Relaxed structures from a DFT study of one W atom on free-standing monolayer 1H-WS2 with one S vacancy in the upper face

They can include metastable forms and reference structures, such as a clean host or a free molecule. Learned potentials proposed many of the starting structures, and made any amorphous part.

A slab (S53W28, net moment 2 μB), relaxed in r2SCAN+rVV10:
81
Lattice="14.2655 8.2362 0 -14.2655 8.2362 0 0 0 17" pbc="T T F"
S -1.591 13.347 5.816
W -1.514 14.482 7.63
S -0.032 16.426 7.76
S -1.588 2.724 7.889
S 1.609 2.695 7.916
S -3.165 5.49 7.941
S 0.013 5.495 7.93
S -11.088 8.227 7.949
S 11.164 8.157 7.867
S -6.331 5.494 7.963
S 3.181 5.48 7.97
S 6.353 5.483 8.008
S -7.922 8.239 7.982
S 4.764 8.226 7.99
S 7.926 8.206 7.991
S -4.741 8.264 7.971
S -1.578 8.267 7.952
S 1.59 8.258 7.966
S -9.496 10.974 7.983
S -6.33 10.986 8.002
S 3.173 10.985 7.986
S 6.343 10.969 7.977
S 9.514 10.952 7.95
S -3.132 11.07 7.984
S -0.014 11.062 7.972
S -4.756 13.721 8.037
S 1.542 13.732 8.031
S 4.757 13.72 7.977
W -1.512 0.875 9.415
W -12.751 9.069 9.448
W -3.151 3.633 9.487
W 0.007 3.62 9.457
W 3.161 3.632 9.521
W -6.324 3.653 9.519
W -11.094 6.408 9.543
W -7.916 6.402 9.535
W -4.736 6.41 9.517
W -1.575 6.406 9.497
W 1.584 6.403 9.513
W -9.522 9.146 9.54
W -6.334 9.149 9.547
W 6.354 9.144 9.55
W 9.54 9.119 9.519
W -3.145 9.188 9.526
W -0.005 9.185 9.52
W 3.176 9.153 9.543
W 4.765 11.894 9.545
W -1.555 12.06 9.512
W 4.751 6.393 9.553
W 7.927 6.401 9.588
W 11.065 6.426 9.631
W -7.926 11.886 9.564
W -4.743 11.9 9.57
W 1.588 11.895 9.558
W 0.095 14.803 9.634
S 1.527 2.644 11.032
S -1.527 2.667 11.013
S -0.001 5.451 11.044
S 4.732 2.732 11.108
S -9.498 5.495 11.102
S -6.314 5.487 11.084
S -3.143 5.467 11.059
S 3.141 5.465 11.091
S 6.323 5.48 11.131
S -11.188 8.241 11.072
S -7.932 8.227 11.104
S -4.723 8.243 11.088
S -1.573 8.239 11.072
S 1.57 8.238 11.082
S 4.757 8.231 11.11
S 7.962 8.253 11.117
S 11.201 8.291 11.079
S -6.335 10.965 11.123
S -3.1 11.036 11.081
S -0.031 11.027 11.084
S 3.182 10.977 11.114
S 6.363 10.985 11.1
S 9.538 10.962 11.064
S 1.62 13.733 11.144
S -1.518 13.862 11.144
S -4.78 13.69 11.184

A slab (S53W28, net moment 2 μB), relaxed in r2SCAN+rVV10:
81
Lattice="14.2655 8.2362 0 -14.2655 8.2362 0 0 0 17" pbc="T T F"
S -0.006 0.411 6.619
S -1.891 13.529 6.888
S 1.879 13.529 6.888
S -1.637 2.82 7.071
S 1.626 2.82 7.072
S -0.006 5.521 7.147
S -11.088 8.245 7.121
S 11.077 8.245 7.121
S -0.006 10.924 7.145
S -9.46 5.472 7.18
S -6.34 5.474 7.21
S -3.195 5.498 7.186
S 3.184 5.498 7.186
S 6.329 5.474 7.21
S 9.449 5.472 7.18
S -7.931 8.223 7.198
S -4.785 8.212 7.21
S -1.608 8.218 7.182
S 1.596 8.218 7.182
S 4.774 8.212 7.21
S 7.92 8.223 7.198
S -3.222 10.913 7.18
S 3.211 10.913 7.18
S -9.505 10.975 7.185
S -6.364 10.958 7.203
S 6.353 10.958 7.203
S 9.493 10.975 7.185
W -0.006 14.724 7.358
W -1.502 0.947 8.551
W 1.49 0.947 8.551
W -0.006 3.646 8.65
W -3.17 3.652 8.725
W 3.159 3.652 8.725
W -1.593 6.391 8.74
W 1.581 6.391 8.74
W -9.541 9.141 8.734
W -0.006 9.128 8.73
W 9.529 9.141 8.734
W -4.774 11.879 8.749
W -1.597 11.856 8.685
W 1.585 11.856 8.685
W 4.763 11.879 8.749
W -3.16 14.613 8.68
W 3.148 14.613 8.68
W -7.926 6.395 8.764
W -4.764 6.389 8.774
W 4.752 6.389 8.774
W 7.915 6.395 8.765
W -6.363 9.135 8.775
W -3.192 9.121 8.76
W 3.18 9.121 8.76
W 6.351 9.135 8.775
W -7.939 11.878 8.768
W 7.928 11.878 8.768
W -0.006 15.085 9.552
S -1.53 2.66 10.209
S 1.518 2.66 10.209
S -11.248 8.235 10.2
S 11.237 8.235 10.2
S -0.006 5.438 10.274
S -6.348 5.472 10.336
S -3.157 5.461 10.315
S 3.146 5.461 10.315
S 6.337 5.472 10.336
S -7.974 8.227 10.326
S -4.77 8.219 10.338
S -1.583 8.216 10.309
S 1.572 8.216 10.309
S 4.759 8.219 10.338
S 7.963 8.227 10.326
S -9.548 10.956 10.312
S -6.348 10.972 10.332
S -3.162 10.969 10.29
S -0.006 10.983 10.251
S 3.151 10.969 10.29
S 6.337 10.972 10.332
S 9.537 10.956 10.312
S -4.734 13.735 10.286
S 4.722 13.735 10.286
S -1.69 13.663 10.381
S 1.678 13.663 10.381
